Relaxed structures: Im-3m Ta(110) on Pm-3m Cu3Au(111)

10 cells of Ta(110) on 3 of Cu3Au(111), with [1-13] along [10-1]; the film is strained by −2.0% and −4.0% in the plane and +3.3% along its normal. The learned potential PET-MAD placed the film on the substrate, for up to three pairs of terminations. DFT then relaxed up to 6 Å on each side of the interface, with the rest of the substrate held and the rest of the film rigid, and the same atoms of each slab alone.

The interface (Au18Cu54Ta50), relaxed in r2SCAN+rVV10:
122
Lattice="5.2693 0 0 -2.6347 13.69 0 0 0 35.84" pbc="T T F"
Au 2.637 1.525 6.629
Au 0.002 6.088 6.629
Au 2.637 10.652 6.629
Cu 0.002 1.471 6.743
Cu 1.362 3.831 6.744
Cu 3.909 3.833 6.744
Cu 2.636 6.034 6.743
Cu -1.273 8.395 6.744
Cu 1.274 8.397 6.744
Cu 0.002 10.598 6.743
Cu -1.36 12.96 6.744
Cu 1.362 12.958 6.744
Cu 1.331 0.769 8.827
Cu 3.94 0.771 8.829
Au 0.002 3.044 8.845
Cu 2.636 3.032 8.827
Cu 1.305 5.335 8.829
Cu 3.965 5.333 8.827
Cu 0.001 7.595 8.827
Au 2.637 7.608 8.845
Cu -1.329 9.898 8.829
Cu 1.331 9.896 8.827
Au 0.002 12.171 8.845
Cu 2.636 12.158 8.827
Au 0.001 0.001 10.963
Cu 2.635 0.004 10.965
Cu 1.32 2.282 10.966
Cu 3.948 2.281 10.964
Cu 0 4.567 10.965
Au 2.635 4.565 10.963
Cu -1.315 6.845 10.966
Cu 1.314 6.845 10.964
Au 0.001 9.128 10.963
Cu 2.635 9.131 10.965
Cu -1.321 11.408 10.964
Cu 1.32 11.408 10.966
Au 2.604 1.527 13.138
Cu 1.296 3.797 13.109
Cu 3.942 3.802 13.118
Au 0.017 6.08 13.117
Cu 2.65 6.085 13.104
Cu -1.314 8.341 13.07
Cu 1.336 8.358 13.12
Cu 0.006 10.659 13.059
Au 2.632 10.657 13.093
Cu 1.282 12.949 13.057
Cu -1.335 12.957 13.079
Cu -0.02 1.528 13.155
Cu -1.233 9.806 15.102
Cu 2.561 12.313 15.126
Cu 1.303 9.892 15.225
Au -0.037 12.182 15.186
Cu 3.927 0.808 15.291
Au -0.014 3.1 15.322
Cu 2.599 3.06 15.268
Cu 1.433 5.331 15.258
Cu 4 5.338 15.277
Cu 0.086 7.575 15.302
Au 2.724 7.596 15.286
Cu 1.303 0.81 15.449
Cu -1.7 11.198 17.004
Cu 2.315 9.175 17.365
Cu 1.11 11.233 17.434
Cu 2.911 1.64 17.461
Au 3.385 4.11 17.514
Cu 0.793 4.706 17.524
Cu -1.235 6.608 17.54
Cu 1.454 6.972 17.456
Au -0.356 9.032 17.48
Au 2.365 13.541 17.5
Cu -0.349 13.099 17.553
Cu 0.513 2.294 17.668
Ta -1.689 11.33 19.615
Ta 2.499 5.827 19.732
Ta 3.118 8.533 19.747
Ta 1.386 0.43 19.791
Ta 4.285 1.767 19.786
Ta 1.931 3.124 19.779
Ta -0.404 4.484 19.825
Ta 0.18 7.186 19.786
Ta 0.767 9.952 19.806
Ta 1.119 12.695 19.818
Ta 2.875 1.053 22.184
Ta 0.5 2.427 22.182
Ta 3.409 3.796 22.185
Ta 1.055 5.173 22.187
Ta 3.962 6.532 22.174
Ta 1.609 7.909 22.169
Ta -0.752 9.26 22.163
Ta 2.143 10.647 22.152
Ta -0.284 11.993 22.157
Ta 2.606 13.381 22.178
Ta 1.448 0.371 24.58
Ta 4.346 1.74 24.58
Ta 1.975 3.109 24.58
Ta -0.396 4.478 24.58
Ta 2.502 5.847 24.58
Ta 0.131 7.216 24.58
Ta 3.029 8.585 24.58
Ta 0.658 9.954 24.58
Ta -1.713 11.323 24.58
Ta 1.185 12.692 24.58
Ta 2.898 1.057 27.005
Ta 0.527 2.426 27.005
Ta 3.425 3.795 27.005
Ta 1.054 5.164 27.005
Ta 3.952 6.533 27.005
Ta 1.58 7.902 27.005
Ta -0.791 9.271 27.005
Ta 2.107 10.64 27.005
Ta -0.264 12.009 27.005
Ta 2.634 13.378 27.005
Ta 1.448 0.368 29.295
Ta 4.346 1.737 29.295
Ta 1.975 3.106 29.295
Ta -0.396 4.475 29.295
Ta 2.502 5.844 29.295
Ta 0.131 7.213 29.295
Ta 3.029 8.582 29.295
Ta 0.658 9.951 29.295
Ta -1.714 11.32 29.295
Ta 1.184 12.689 29.295

The strained slab of Im-3m Ta(110) alone (Ta50), relaxed in r2SCAN+rVV10:
50
Lattice="5.2693 0 0 -2.6347 13.69 0 0 0 23.04" pbc="T T F"
Ta 1.454 0.375 6.781
Ta 4.353 1.744 6.781
Ta 1.981 3.113 6.781
Ta -0.39 4.482 6.781
Ta 2.508 5.851 6.781
Ta 0.137 7.22 6.781
Ta 3.035 8.589 6.781
Ta 0.664 9.958 6.781
Ta -1.707 11.327 6.781
Ta 1.191 12.696 6.781
Ta 2.903 1.059 9.123
Ta 0.532 2.428 9.123
Ta 3.43 3.796 9.123
Ta 1.059 5.166 9.123
Ta 3.957 6.535 9.123
Ta 1.586 7.904 9.123
Ta -0.785 9.273 9.123
Ta 2.113 10.642 9.123
Ta -0.258 12.011 9.123
Ta 2.64 13.38 9.123
Ta 1.455 0.374 11.521
Ta 4.353 1.743 11.521
Ta 1.982 3.112 11.521
Ta -0.39 4.481 11.521
Ta 2.509 5.85 11.521
Ta 0.137 7.219 11.521
Ta 3.035 8.588 11.521
Ta 0.664 9.957 11.521
Ta -1.707 11.326 11.521
Ta 1.191 12.695 11.521
Ta 2.904 1.059 13.947
Ta 0.533 2.429 13.947
Ta 3.431 3.797 13.947
Ta 1.06 5.167 13.947
Ta 3.958 6.535 13.947
Ta 1.587 7.904 13.947
Ta -0.784 9.274 13.947
Ta 2.114 10.643 13.947
Ta -0.257 12.011 13.947
Ta 2.641 13.38 13.947
Ta 1.454 0.371 16.237
Ta 4.352 1.74 16.237
Ta 1.981 3.109 16.237
Ta -0.39 4.478 16.237
Ta 2.508 5.847 16.237
Ta 0.137 7.216 16.237
Ta 3.035 8.585 16.237
Ta 0.664 9.954 16.237
Ta -1.707 11.323 16.237
Ta 1.191 12.692 16.237
